Relaxed surfaces of ZnIn2Se2S2 (F-43m)

Miller indices refer to the conventional cell with roughly a = 10.9 Å. A slab's termination, or an adsorbate's site, needn't be the most stable one. Unless it was free, the lattice is the bulk crystal's, which may come from another functional.

A (100) slab (16 In, 16 S, 16 Se and 8 Zn atoms), relaxed in r2SCAN with the first 26 atoms held:
56
Lattice="7.7186 0 0 0 15.4372 0 0 0 25.2557" pbc="T T F"
In 0 1.975 11.231
S 1.857 3.859 11.212
S 5.862 3.859 11.212
In 0 5.743 11.231
In 0 9.694 11.231
S 1.857 11.578 11.212
S 5.862 11.578 11.212
In 0 13.462 11.231
Se 1.87 0 11.306
Se 5.849 0 11.306
Se 1.87 7.719 11.306
Se 5.849 7.719 11.306
Zn 3.859 3.859 12.628
Zn 3.859 11.578 12.628
Se 0 1.87 13.95
Se 0 5.849 13.95
Se 0 9.588 13.95
Se 0 13.567 13.95
In 1.975 0 14.025
In 5.743 0 14.025
S 3.859 1.857 14.044
S 3.859 5.862 14.044
In 1.975 7.719 14.025
In 5.743 7.719 14.025
S 3.859 9.576 14.044
S 3.859 13.58 14.044
Se 3.859 5.835 8.107
Se 3.859 9.603 8.107
Se 3.859 2.034 8.157
Se 3.859 13.403 8.157
Zn 0 0 8.412
S 0 2.124 8.543
S 0 13.313 8.543
S 0 5.449 8.583
S 0 9.988 8.583
In 2.083 3.978 8.708
In 5.636 3.978 8.708
In 2.083 11.459 8.708
In 5.636 11.459 8.708
Zn 3.859 0 9.669
Zn 3.859 7.719 9.753
Zn 0 3.96 15.566
Zn 0 11.478 15.566
In 3.859 2.32 16.495
In 3.859 13.117 16.495
In 3.859 5.88 16.58
S 2.078 7.719 16.645
S 5.64 7.719 16.645
In 3.859 9.557 16.58
S 2.188 0 16.703
S 5.53 0 16.703
Zn 0 0 16.772
Se 1.95 3.938 17.141
Se 5.769 3.938 17.141
Se 1.95 11.5 17.141
Se 5.769 11.5 17.141

A (110) slab (12 In, 12 S, 12 Se and 6 Zn atoms), relaxed in r2SCAN:
42
Lattice="7.7186 0 0 0 10.9157 0 0 0 26.0378" pbc="T T F"
Se 0 6.767 6.898
S 0 1.902 7.399
In 0 4.423 7.677
Se 2.044 9.63 8.831
Se 5.674 9.63 8.831
Zn 0 8.2 8.888
In 1.68 1.247 9.302
In 6.039 1.247 9.302
S 1.961 3.935 9.319
S 5.758 3.935 9.319
Zn 3.859 5.027 9.978
In 3.859 9.509 10.847
Se 3.859 1.296 10.944
In 0 4.076 11.147
Se 0 6.802 11.071
S 0 1.398 11.21
S 3.859 6.913 11.229
Zn 3.859 2.615 13.019
Se 1.938 4.174 13.019
Se 5.78 4.174 13.019
In 1.901 6.981 13.019
In 5.818 6.981 13.019
S 2.084 9.535 13.019
S 5.634 9.535 13.019
Zn 0 10.649 13.019
S 0 1.398 14.828
S 3.859 6.913 14.809
In 0 4.076 14.89
Se 0 6.802 14.966
Se 3.859 1.296 15.094
In 3.859 9.509 15.191
Zn 3.859 5.027 16.06
In 1.68 1.247 16.736
In 6.039 1.247 16.736
S 1.961 3.935 16.719
S 5.758 3.935 16.719
Zn 0 8.2 17.149
Se 2.044 9.63 17.207
Se 5.674 9.63 17.207
In 0 4.423 18.36
S 0 1.902 18.639
Se 0 6.767 19.14

A (100) slab (8 In, 8 S, 8 Se and 4 Zn atoms), relaxed in r2SCAN with the first 14 atoms held:
28
Lattice="7.7186 0 0 0 7.7186 0 0 0 23.9337" pbc="T T F"
Zn 0 3.859 9.899
In 1.975 0 11.231
In 5.743 0 11.231
S 3.859 1.857 11.212
S 3.859 5.862 11.212
Se 0 1.87 11.306
Se 0 5.849 11.306
Zn 3.859 3.859 12.628
Se 1.87 0 13.95
Se 5.849 0 13.95
In 0 1.975 14.025
S 1.857 3.859 14.044
S 5.862 3.859 14.044
In 0 5.743 14.025
Se 1.909 3.859 8.154
Se 5.809 3.859 8.154
S 2.196 0 8.49
S 5.523 0 8.49
Zn 0 0 8.619
In 3.859 2.175 8.753
In 3.859 5.544 8.753
Zn 3.859 0 15.695
S 0 2.108 16.611
In 1.926 3.859 16.601
In 5.792 3.859 16.601
S 0 5.611 16.611
Se 3.859 2.02 17.098
Se 3.859 5.699 17.098

A (210) slab (20 In, 20 S, 20 Se and 10 Zn atoms), relaxed in r2SCAN with the first 22 atoms held:
70
Lattice="10.9157 0 0 -5.4579 12.2042 0 0 0 26.62" pbc="T T F"
Zn 2.729 1.22 11.498
Se -1.322 5.473 12.052
Se -4.136 11.537 12.128
In 4.061 11.637 12.094
S 1.416 11.663 12.086
In 1.397 5.506 12.152
S 4.042 5.515 12.178
Zn 0 9.763 12.719
In 6.855 1.816 13.286
S 9.5 1.808 13.26
In 4.061 7.889 13.343
Se 6.78 7.99 13.31
Se 4.136 1.85 13.386
S 1.416 7.864 13.352
Zn -2.729 6.102 13.939
S 1.416 4.34 14.526
In 4.061 4.315 14.535
Se 4.136 10.355 14.492
Se 6.78 4.215 14.568
In -4.061 10.388 14.593
S -1.416 10.397 14.618
Zn 0 2.441 15.16
Se 4.218 9.054 7.001
S -1.811 8.186 7.355
In 6.608 8.254 7.699
Se 1.218 10.659 8.04
S 4.084 4.396 8.223
Se -0.922 4.237 8.308
Zn 4.672 10.914 8.563
In 1.739 4.476 8.748
S -3.967 10.529 8.743
In -1.273 10.343 8.794
Zn 2.606 8.811 8.909
Se 4.041 0.722 9.405
In -1.428 6.643 9.441
S 9.291 0.549 9.671
S 6.82 6.701 9.69
Se 1.297 6.911 9.679
In 6.64 0.513 9.786
Zn 5.201 4.852 10.142
S 6.886 2.945 10.787
In 9.481 3.078 10.789
S -1.372 9.026 10.945
In -3.983 9.123 10.931
Se 4.134 9.194 10.885
Se 1.295 3.066 10.953
S 1.386 0.594 15.709
S 4.09 6.67 15.695
Se -1.274 6.866 15.705
In 4.054 0.587 15.852
Se 6.753 0.682 15.864
In 1.428 6.762 15.858
Zn 2.67 10.874 16.469
S 9.463 2.878 16.856
Zn 6.106 7.042 16.853
S -3.901 9.144 16.94
In -1.264 9.378 16.887
Se 3.988 3.069 17.048
Se 1.301 9.016 17.341
In 6.713 3.01 17.376
In -1.438 5.224 17.689
In -4.199 11.739 18.021
S -1.688 11.537 18.149
S 7.049 5.491 18.226
Zn 1.907 3.357 18.346
Se 1.033 5.569 18.422
Se 4.19 11.133 18.448
In 9.445 1.452 19.013
Se 1.055 1.626 19.746
S 7.289 2.231 19.668

A (331) slab (20 In, 20 S, 20 Se and 10 Zn atoms), relaxed in r2SCAN with the first 28 atoms held:
70
Lattice="7.7186 0 0 3.8593 16.8223 0 0 0 27.0917" pbc="T T F"
Se 5.849 16.421 11.23
Se 9.588 16.421 11.23
Se 7.719 7.941 11.307
S 3.859 8.035 11.298
Zn 3.859 15.052 11.552
In 7.719 5.27 11.828
Zn 7.719 12.395 12.178
Se 3.859 2.601 12.443
S 7.719 2.69 12.409
S 5.716 11.017 12.503
S 9.721 11.017 12.503
In 1.975 8.443 13.11
In 5.743 8.443 13.11
In 7.719 16.801 13.169
Se 1.87 5.796 13.734
Se 5.849 5.796 13.734
Se 3.859 14.139 13.812
S 7.719 14.233 13.803
Zn 3.859 4.427 14.057
In 3.859 11.468 14.333
Zn 7.719 1.771 14.683
Se 7.719 8.799 14.947
S 3.859 8.887 14.913
S 2.002 0.393 15.008
S 5.716 0.393 15.008
In 5.835 14.64 15.614
In 9.603 14.64 15.614
In 7.719 6.177 15.674
Se 7.719 7.585 6.771
S 5.822 15.328 7.497
S 9.615 15.328 7.497
Zn 7.719 9.628 7.989
Se 5.557 10.581 8.156
Se 9.88 10.581 8.156
Zn 3.859 16.4 8.192
In 5.841 13.09 8.508
In 9.596 13.09 8.508
Se 3.859 1.92 8.729
S 7.719 1.781 8.771
In 7.719 6.447 8.923
In 7.719 16.158 9.16
S 1.839 4.943 9.89
S 5.879 4.943 9.89
S 7.719 13.473 10.102
Se 3.859 13.175 10.165
Zn 3.859 5.908 10.38
In 1.848 2.17 10.533
In 5.87 2.17 10.533
In 3.859 10.531 10.546
S 7.719 3.584 16.135
Se 5.832 11.868 16.271
Se 9.606 11.868 16.271
Se 3.859 3.482 16.364
Zn 7.719 10.293 16.948
In 3.859 0.771 17.003
Zn 3.859 7.896 17.153
S 7.719 15.072 17.281
S 1.944 6.457 17.403
S 5.775 6.457 17.403
Se 3.859 14.882 17.491
In 3.859 11.197 17.781
In 1.732 3.853 17.998
In 5.987 3.853 17.998
Zn 7.719 0.338 18.209
Se 2.017 1.422 18.919
Se 5.702 1.422 18.919
In 7.719 7.172 18.937
S 3.859 9.209 19.001
Se 7.719 9.654 19.223
S 7.719 4.773 19.747
